Relaxed structures: Fr3K2AgSb2

In Fr3K2AgSb2, a fraction x of the Sb atoms was replaced by P. Every composition used one cell of 8 atoms with 2 of these sites, and the atoms and the lattice relaxed.

Fr3K2AgSb2 (R-3m), relaxed in PBEsol (VASP):
{"group": "R-3m", "cell": {"a": 6.243, "c": 29.358}, "sites": [["Ag", "3b", 0, 0, 0.5], ["Fr", "3a", 0, 0, 0], ["Fr", "6c", 0, 0, 0.1363], ["K", "6c", 0, 0, 0.2845], ["Sb", "6c", 0, 0, 0.4087]]}

Fr3K2AgSbP (R3m), relaxed in PBEsol (VASP):
{"group": "R3m", "cell": {"a": 6.114, "c": 28.281}, "sites": [["Ag", "3a", 0, 0, 0.4917], ["Fr", "3a", 0, 0, 0.0019], ["Fr", "3a", 0, 0, 0.1371], ["Fr", "3a", 0, 0, 0.8642], ["K", "3a", 0, 0, 0.2903], ["K", "3a", 0, 0, 0.7196], ["P", "3a", 0, 0, 0.407], ["Sb", "3a", 0, 0, 0.5883]]}

Fr3K2AgP2 (R-3m), relaxed in PBEsol (VASP):
{"group": "R-3m", "cell": {"a": 5.958, "c": 27.316}, "sites": [["Ag", "3b", 0, 0, 0.5], ["Fr", "3a", 0, 0, 0], ["Fr", "6c", 0, 0, 0.1353], ["K", "6c", 0, 0, 0.2853], ["P", "6c", 0, 0, 0.4104]]}
